Relaxed structures: amorphous Zn79In11W10 oxide

A learned potential made each cell by melting and quenching, and DFT then relaxed it at 0 K.

A cell of the glass, with its volume free (In4O56W5Zn35), relaxed in r2SCAN+rVV10:
100
Lattice="10.6815 0 0 0 10.6815 0 0 0 10.6815" pbc="T T T"
In 2.414 0.077 0.033
Zn 10.057 1.867 0.171
Zn 2.049 3.767 0.157
O 10.649 7.456 0.232
W 5.094 2.109 0.447
O 7.001 9.795 0.69
O 2.794 5.747 0.81
Zn 10.41 9.361 0.801
O 4.207 0.635 0.991
Zn 4.601 5.133 1.056
Zn 10.042 5.824 1.162
O 0.617 4.24 1.418
O 8.299 5.044 1.413
O 6.497 2.125 1.65
O 4.019 3.261 1.618
O 4.586 8.42 1.578
O 1.56 9.816 1.792
Zn 8.165 3.199 2.034
O 9.473 1.791 2.122
W 6.187 9.025 2.06
O 9.438 9.323 2.438
Zn 1.792 5.581 2.516
Zn 2.975 8.713 2.596
Zn 0.238 2.992 2.799
O 5.242 5.704 2.837
O 7.148 7.668 2.769
O 10.672 6.28 3.023
Zn 7.331 5.641 3.066
Zn 3.228 2.783 3.255
Zn 10.399 8.117 3.43
O 5.937 10.221 3.369
Zn 1.438 0.062 3.566
In 8.938 0.241 3.584
O 2.827 7.092 3.626
Zn 6.206 2.198 3.674
O 7.317 3.791 3.734
O 1.616 1.964 3.751
O 2.939 4.613 3.879
W 4.23 5.917 4.335
O 2.9 9.687 4.382
O 4.504 1.943 4.481
O 10.262 3.568 4.566
Zn 4.446 0.034 4.777
O 7.641 1.333 4.761
O 10.642 0.227 4.869
O 5.194 7.46 4.903
In 10.231 5.665 4.992
O 8.143 6.078 4.977
Zn 7.331 7.827 4.966
Zn 8.497 3.027 5.145
O 0.33 7.762 5.245
O 8.361 9.407 5.167
O 5.191 4.783 5.434
Zn 0.565 2.063 5.511
Zn 2.284 8.029 5.47
Zn 4.339 3.077 6.005
Zn 10.13 9.345 6.019
O 2.781 6.066 6.096
Zn 7.051 4.977 6.234
Zn 7.348 0.03 6.255
Zn 5.071 8.624 6.472
O 5.41 10.534 6.49
O 0.308 5.005 6.791
O 8.319 3.658 6.952
O 6.879 8.008 7.026
O 2.967 3.67 7.231
O 3.343 8.449 7.174
O 0.328 1.985 7.426
O 5.615 2.67 7.469
W 1.952 5.393 7.625
O 0.17 9.425 7.8
O 6.231 5.645 7.867
O 8.124 0.528 7.957
Zn 2.066 9.585 8.033
Zn 4.821 0.936 8.06
Zn 10.023 3.687 8.088
Zn 7.483 2.362 8.222
Zn 10.092 0.498 8.275
Zn 2.009 2.288 8.519
O 1.186 6.868 8.452
O 2.983 0.544 8.562
In 4.834 4.251 8.642
W 7.129 7.167 8.646
O 3.487 5.841 8.783
O 1.243 4.203 9.016
Zn 3.947 7.727 8.976
Zn 10.231 7.89 8.99
O 8.463 5.979 9.14
O 8.356 8.492 9.144
O 6.036 1.329 9.715
O 8.898 2.993 9.65
O 5.764 7.559 9.745
Zn 7.868 10.364 9.735
O 3.789 2.835 9.861
O 2.6 8.805 9.923
O 9.796 0.013 10.222
Zn 7.808 4.505 10.267
O 5.883 4.185 10.539
Zn 1.848 7.065 10.488
O 1.319 1.831 10.559

A cell of the glass, with its volume free (In6O56W4Zn35), relaxed in r2SCAN+rVV10:
101
Lattice="10.8774 0 0 0 10.8774 0 0 0 10.8774" pbc="T T T"
O 8.054 3.181 0.137
O 0.265 3.546 0.14
O 2.918 4.661 0.104
Zn 0.312 8.928 0.146
In 8.23 10.834 0.096
O 6.891 8.88 0.175
Zn 4.821 9.122 0.24
O 9.901 1.287 0.514
Zn 7.644 5.661 0.714
Zn 0.958 1.023 0.835
Zn 3.643 1.415 0.846
O 1.047 7.248 0.798
W 9.612 3.116 0.976
O 4.276 7.361 0.953
O 9.552 9.326 1.141
O 5.88 4.977 1.27
O 5.335 2.17 1.375
O 9.382 5.06 1.389
O 1.314 10.165 1.581
O 4.304 10.493 1.559
Zn 2.724 3.993 1.908
O 2.093 2.103 2.013
Zn 0.09 6.033 2.019
Zn 2.644 7.176 2.069
O 7.57 10.826 2.11
Zn 5.546 6.647 2.3
Zn 5.763 0.558 2.413
O 7.527 6.823 2.428
Zn 5.732 3.613 2.646
In 8.041 8.779 2.557
Zn 10.712 9.865 2.73
O 9.49 2.805 2.792
O 1.821 5.462 2.761
Zn 2.894 10.058 2.798
Zn 8.54 5.224 3.336
Zn 8.256 1.113 3.538
O 3.948 3.465 3.473
O 2.445 8.386 3.569
Zn 2.721 2.007 3.838
O 10.04 0.489 3.94
O 9.706 8.668 3.946
O 7.072 4.259 3.97
O 10.26 5.707 4.013
O 4.771 6.337 3.993
O 6.431 1.403 4.132
O 6.523 9.082 4.195
Zn 10.63 2.26 4.381
O 3.281 0.29 4.534
Zn 1.123 5.007 4.556
Zn 3.948 4.692 4.892
O 1.384 2.973 5.025
In 3.483 7.585 5.121
Zn 6.345 5.863 5.178
Zn 9.732 7.153 5.229
Zn 5.06 0.678 5.366
Zn 6.631 2.964 5.397
Zn 9.857 10.039 5.36
O 7.74 7.113 5.646
O 2.504 5.76 5.702
O 9.177 2.589 5.836
W 6.772 8.732 5.948
O 5.455 4.426 6.101
Zn 2.307 10.45 6.121
O 5.217 7.547 6.37
O 8.217 9.755 6.353
O 5.498 10.05 6.548
Zn 2.186 2.333 6.73
O 0.337 10.335 6.655
O 2.668 8.633 6.776
O 5.766 1.856 6.88
O 10.559 7.136 6.929
O 3.084 0.765 7.466
Zn 0.88 8.448 7.517
W 9.6 2.705 7.592
Zn 2.525 5.582 7.598
Zn 4.996 3.516 7.709
O 3.029 3.675 7.814
O 0.49 2.606 7.858
Zn 4.224 8.196 8.028
O 6.873 8.28 8.073
O 9.037 4.263 8.229
In 5.407 0.346 8.302
Zn 10.116 10.426 8.274
Zn 10.154 5.933 8.374
O 8.999 1.287 8.471
O 1.034 5.332 8.885
O 3.529 6.634 8.987
Zn 2.44 10.697 9.094
O 0.859 9.546 9.248
O 4.236 9.726 9.314
O 8.786 9.616 9.36
O 5.422 3.836 9.474
In 1.896 3.422 9.587
W 7.73 8.006 9.604
O 9.264 7.047 9.7
O 6.537 0.746 9.981
O 6.757 6.453 10.041
O 2.312 1.426 10.261
Zn 1.951 6.365 10.264
In 4.79 5.568 10.4
Zn 6.22 2.569 10.566

A cell of the glass, with its volume free (In4O57W5Zn36), relaxed in r2SCAN+rVV10:
102
Lattice="10.7118 0 0 0 10.7118 0 0 0 10.7118" pbc="T T T"
W 4.907 4.385 0.096
Zn 2.516 2.351 0.179
Zn 4.97 7.554 0.171
O 6.87 7.749 0.196
O 8.313 2.296 0.313
In 3.908 10.302 0.278
O 9.11 10.095 0.364
O 10.198 7.307 0.653
O 3.233 4.173 0.797
O 0.85 1.511 0.856
O 1.567 9.431 0.914
Zn 7.326 9.503 0.854
Zn 6.565 1.551 0.972
Zn 9.733 1.153 1.08
O 6.251 3.618 1.073
O 10.264 4.203 1.128
W 8.473 4.114 1.236
O 4.973 5.979 1.429
Zn 10.385 9.152 1.511
O 3.576 1.314 1.601
O 1.89 6.814 1.926
O 4.409 9.012 1.853
O 8.1 5.743 1.985
Zn 6.532 6.961 2.227
Zn 10.655 6.564 2.434
Zn 1.755 1.09 2.567
Zn 2.621 8.675 2.648
In 3.335 5.546 2.697
O 7.123 8.77 2.722
O 6.344 1.075 2.845
O 8.271 3.186 2.789
O 9.15 0.764 2.851
Zn 4.547 1.965 3.15
Zn 5.604 9.952 3.098
O 10.072 8.42 3.246
O 3.99 3.811 3.645
O 1.883 10.204 3.704
O 1.457 2.42 4.043
O 10.137 5.475 3.965
W 8.17 1.622 4.132
O 6.363 5.976 4.089
Zn 8.396 8.991 4.147
Zn 8.254 5.899 4.201
O 3.58 7.032 4.182
Zn 5.647 4.261 4.57
Zn 0.519 9.156 4.558
Zn 0.198 3.797 4.657
O 4.121 1.058 4.874
O 6.81 2.734 4.887
Zn 5.32 7.369 5.041
O 5.259 9.364 4.965
O 7.89 0.05 5.068
O 9.489 2.358 5.104
Zn 1.295 0.924 5.297
Zn 2.916 3.255 5.377
O 8.502 7.528 5.443
Zn 2.462 6.527 5.643
Zn 10.253 6.601 5.683
O 1.589 4.738 5.918
O 0.983 7.761 5.9
O 10.682 10.412 6.062
W 4.4 10.502 6.167
O 4.702 3.773 6.323
O 2.799 9.835 6.549
O 9.409 5.046 6.551
Zn 8.963 0.183 6.828
O 2.129 1.973 6.763
Zn 6.351 2.512 6.791
O 5.863 7.069 6.894
Zn 7.579 7.893 7.136
Zn 1.029 9.191 7.237
O 4.999 1.193 7.318
O 3.274 6.4 7.458
In 5.091 5.302 7.577
O 5.233 9.534 7.63
O 7.056 4.261 7.742
O 7.673 1.418 7.766
Zn 1.823 5.051 7.867
O 8.115 9.493 8.024
Zn 0.741 2.164 8.05
Zn 4.181 8.008 8.077
Zn 3.485 2.062 8.242
W 8.678 4.91 8.173
O 8.626 6.701 8.495
Zn 6.526 10.665 8.601
O 9.887 3.609 8.743
O 10.346 0.83 8.849
O 1.919 3.352 9.14
O 0.669 9.006 9.055
Zn 8.786 1.949 9.195
Zn 9.548 9.565 9.247
O 0.95 5.94 9.319
O 4.749 3.173 9.487
O 2.897 0.758 9.614
O 5.181 5.764 9.627
O 3.543 8.328 9.899
Zn 1.112 0.037 10.078
Zn 0.587 4.325 10.238
O 8.167 4.866 10.202
Zn 8.537 6.935 10.538
In 1.495 7.579 10.452
O 6.048 0.053 10.553

A cell of the glass, with its volume free (In6O57W4Zn36), relaxed in r2SCAN+rVV10:
103
Lattice="10.7931 0 0 0 10.7931 0 0 0 10.7931" pbc="T T T"
Zn 10.314 5.602 -0.001
Zn 3.419 2.963 0.141
O 2.175 7.144 0.053
O 5.701 4.103 0.293
O 10.166 7.483 0.326
W 7.486 4.067 0.418
Zn 0.253 2.198 0.494
In 0.952 8.862 0.618
Zn 8.715 0.086 0.911
Zn 5.627 0.287 0.924
O 7.505 7.475 0.946
O 10.588 4.112 1.173
O 2.989 4.654 1.249
O 2.069 2.129 1.306
Zn 2.701 0.304 1.39
O 5.119 9.249 1.485
W 5.871 7.654 1.697
Zn 2.783 6.469 1.829
O 9.884 1.42 1.858
Zn 9.171 7.718 2.016
O 7.833 4.329 2.137
Zn 4.729 4.411 2.07
Zn 1.438 3.975 2.198
O 6.744 1.277 2.278
O 1.338 10.012 2.311
O 4.799 6.332 2.5
O 9.058 9.652 2.495
O 4.185 0.65 2.626
Zn 9.373 3.115 2.597
O 1.882 7.44 3.118
Zn 10.57 0.102 3.257
O 4.788 3.1 3.394
O 6.651 7.816 3.395
O 9.472 6.737 3.592
Zn 2.914 2.039 3.666
W 5.673 1.155 3.753
Zn 2.237 9.222 3.859
O 1.803 3.673 4.046
Zn 7.885 9.284 3.971
Zn 0.397 7.015 4.248
O 1.437 0.96 4.429
O 9.577 3.664 4.365
O 6.259 10.342 4.379
Zn 8.679 5.355 4.614
Zn 5.642 6.749 4.702
O 6.716 2.181 4.984
Zn 5.449 3.86 5.031
O 4.228 1.172 5.12
O 0.456 9.045 5.081
O 9.645 0.602 5.203
O 6.8 5.172 5.235
In 0.138 2.422 5.252
O 3.901 6.281 5.472
O 3.259 9.332 5.556
In 2.493 4.707 5.72
O 8.621 9.028 5.735
O 1.148 6.372 5.952
Zn 2.478 0.32 6.051
Zn 5.186 9.701 6.124
Zn 2.597 7.67 6.27
O 5.97 7.934 6.297
In 8 1.222 6.437
O 4.2 3.714 6.52
W 10.243 9.7 6.458
O 8.866 6.001 6.701
O 1.113 3.428 6.815
Zn 7.793 7.627 6.833
Zn 4.911 1.794 6.912
O 0.74 0.09 7.122
O 6.266 0.255 7.158
O 8.967 2.97 7.187
In 7.502 4.463 7.2
Zn 4.815 6.7 7.252
Zn 10.631 6.4 7.378
O 3.232 1.129 7.714
O 10.479 8.378 7.746
O 9.026 10.693 7.779
O 6.27 2.861 8.112
Zn 10.433 3.626 8.239
O 3.086 6.967 8.159
Zn 2.098 2.54 8.269
O 6.05 5.607 8.263
Zn 4.766 4.128 8.445
O 4.832 9.429 8.707
Zn 6.767 9.838 8.706
O 7.757 8.153 8.757
Zn 10.504 0.508 8.911
O 0.24 5.341 8.979
Zn 3.771 0.189 9.265
O 3.066 3.948 9.272
O 0.44 2.204 9.377
Zn 2.148 5.671 9.43
Zn 6.554 1.633 9.545
Zn 9.406 8.573 9.583
Zn 6.822 6.765 9.674
In 3.697 8.173 9.824
O 8.241 5.327 10.145
O 10.248 10.117 10.44
O 7.165 10.779 10.439
O 4.691 1.488 10.452
O 8.111 2.529 10.596
O 2.639 9.949 10.559
O 5.2 7.009 10.77

A cell of the glass, with its volume free (In4O56W5Zn35), relaxed in r2SCAN+rVV10:
100
Lattice="10.78 0 0 0 10.78 0 0 0 10.78" pbc="T T T"
O 3.929 3.404 0.13
Zn 4.698 8.366 0.135
O 8.952 8.315 0.178
Zn 2.265 0.689 0.267
Zn 9.972 1.218 0.325
O 3.652 10.039 0.348
In 7.439 6.717 0.459
In 7.627 9.912 0.506
Zn 4.305 5.27 0.644
O 9.298 5.722 0.628
Zn 1.757 3.563 0.779
O 2.292 5.344 0.943
Zn 6.777 2.15 1.107
O 8.666 2.632 1.288
In 10.748 9.076 1.272
O 6.362 8.251 1.353
O 5.991 5.542 1.554
O 9.339 10.572 1.745
O 2.246 1.986 1.803
O 6.438 0.296 1.858
O 3.702 7.874 2.047
Zn 4.099 2.333 2.083
Zn 2.184 6.729 2.238
Zn 3.181 9.701 2.223
Zn 9.721 6.112 2.494
O 5.81 2.762 2.717
O 0.426 7.318 2.711
O 1.32 9.956 2.801
Zn 9.374 3.047 3.037
In 5.441 7.24 2.983
O 4.069 0.472 3.084
Zn 6.678 4.415 3.06
Zn 1.615 1.052 3.415
O 8.426 7.302 3.437
W 5.841 0.08 3.635
Zn 9.522 0.197 3.597
O 8.68 4.717 3.559
O 3.568 5.862 3.677
O 10.551 1.847 3.863
O 5.585 9.148 4.031
O 7.664 0.176 4.223
Zn 0.732 8.565 4.164
O 6.356 5.923 4.337
O 1.942 3.704 4.507
W 8.117 6.416 5.01
W 3.122 4.88 5.101
O 10.097 9.586 5.069
O 5.427 0.975 5.211
O 2.315 8.464 5.31
O 1.948 1 5.417
Zn 0.586 2.534 5.596
O 9.975 6.577 5.618
Zn 8.129 9.665 5.573
O 4.552 4.004 5.686
O 7.526 7.82 5.936
Zn 3.68 1.018 6.156
O 7.789 5.007 6.332
O 2.307 5.941 6.308
Zn 0.545 10.743 6.254
Zn 6.181 3.812 6.684
O 4.708 7.099 6.841
Zn 10.05 8.192 6.815
W 3.388 8.327 6.755
O 10.099 1.357 6.877
O 0.076 3.882 6.866
Zn 0.425 5.766 6.942
O 4.164 9.918 6.891
Zn 6.345 0.709 6.968
O 7.347 2.355 7.131
Zn 9.11 3.073 7.053
O 7.64 10.111 7.372
O 4.755 1.813 7.597
O 0.052 9.648 7.774
Zn 9.314 0.163 8.2
Zn 8.181 5.606 8.225
O 9.1 7.352 8.241
O 2.428 8.216 8.245
O 2.659 3.666 8.441
O 5.341 4.224 8.49
Zn 5.084 6.158 8.539
Zn 7.347 8.474 8.469
Zn 0.683 3.717 8.747
O 0.638 5.727 8.9
O 8.651 3.887 8.986
Zn 7.488 2.283 9.126
W 4.116 2.864 9.078
O 6.828 6.655 9.221
Zn 1.157 9.347 9.316
O 3.244 1.24 9.472
O 6.144 9.465 9.747
Zn 4.929 0.162 9.914
O 8.509 0.698 9.872
Zn 2.125 6.45 9.938
Zn 10.14 6.972 9.893
O 5.885 1.928 10.127
O 4.049 6.694 10.067
O 0.303 2.912 10.479
O 0.98 7.902 10.636
O 0.599 10.663 10.639
Zn 9.394 3.931 10.771

A cell of the glass, with its volume free (In6O57W4Zn36), relaxed in r2SCAN+rVV10:
103
Lattice="10.7457 0 0 0 10.7457 0 0 0 10.7457" pbc="T T T"
O 7.98 9.574 0.123
O 9.228 1.885 0.335
Zn 6.562 5.005 0.267
O 2.033 0.452 0.45
Zn 2.645 2.401 0.485
O 10.22 5.127 0.505
O 4.918 8.667 0.54
Zn 9.582 10.696 0.515
O 5.292 0.757 0.919
Zn 10.61 3.207 1.013
W 0.981 6.02 1.043
O 4.932 5.757 1.131
In 8.58 7.813 1.353
Zn 6.597 10.17 1.471
Zn 4.001 7.424 1.716
In 7.934 2.541 1.767
O 6.162 3.523 1.781
O 2.037 7.488 1.76
O 10.101 9.464 1.941
O 1.684 4.724 2.043
Zn 1.643 0.537 2.398
Zn 4.865 1.984 2.352
O 2.902 2.153 2.372
O 10.379 6.793 2.369
O 9.575 3.515 2.658
O 7.491 0.855 2.751
O 7.463 8.958 2.784
O 7.71 6.251 2.877
In 5.868 5.207 3.108
Zn 9.379 5.311 3.211
In 0.753 8.399 3.312
O 0.026 0.95 3.424
Zn 2.554 3.637 3.508
O 4.795 7.08 3.466
O 4.603 10.026 3.515
Zn 9.041 10.407 3.452
Zn 5.898 8.564 3.807
O 2.074 9.99 3.945
Zn 10.541 2.723 4.115
O 4.112 4.552 4.176
O 4.998 1.754 4.29
Zn 6.998 1.794 4.475
Zn 8.321 7.39 4.472
O 6.853 3.821 4.628
Zn 3.477 6.328 4.634
O 9.799 8.666 4.66
O 1.188 3.968 4.803
O 1.687 7.085 4.844
W 3.914 0.158 4.933
Zn 0.838 0.279 5.15
O 8.321 0.595 5.206
O 2.605 1.443 5.17
O 9.374 5.677 5.204
Zn 5.034 3.385 5.443
O 6.858 8.181 5.513
In 0.559 5.67 5.934
O 10.31 2.356 5.983
Zn 7.165 9.98 6.024
O 5.446 0.218 6.089
Zn 8.052 4.48 6.075
Zn 2.533 8.084 6.415
O 3.393 9.751 6.35
Zn 1.512 2.842 6.463
O 4.049 6.815 6.483
Zn 9.929 8.772 6.558
O 10.514 10.629 6.665
Zn 5.944 7.146 6.944
W 9.111 1.292 6.992
O 7.897 2.696 7.002
O 4.648 3.597 7.272
O 1.753 4.76 7.394
O 7.223 5.717 7.376
O 0.888 7.797 7.416
Zn 3.591 5.337 7.65
Zn 4.897 9.994 7.739
O 7.97 10.676 7.696
O 1.995 1.687 7.87
Zn 3.721 2.221 8.31
Zn 6.151 4.369 8.272
O 9.335 8.136 8.326
O 6.028 8.56 8.361
O 9.717 4.739 8.506
O 9.861 1.731 8.58
Zn 8.616 6.298 8.771
Zn 7.8 9.251 9.002
O 4.636 0.601 9.053
Zn 0.794 4.467 9.08
O 4.906 5.803 9.08
W 0.573 8.554 9.157
Zn 0.909 1.2 9.339
Zn 8.852 3.219 9.344
O 2.313 8.871 9.426
O 10.688 10.186 9.588
O 6.965 3.425 9.825
Zn 5.67 7.43 9.957
O 4.027 3.107 10.124
Zn 5.682 1.976 10.198
O 2.004 5.732 10.248
O 1.044 2.96 10.312
Zn 3.814 4.981 10.505
O 7.561 6.639 10.503
O 0.071 7.536 10.524
In 3.755 10.227 10.636
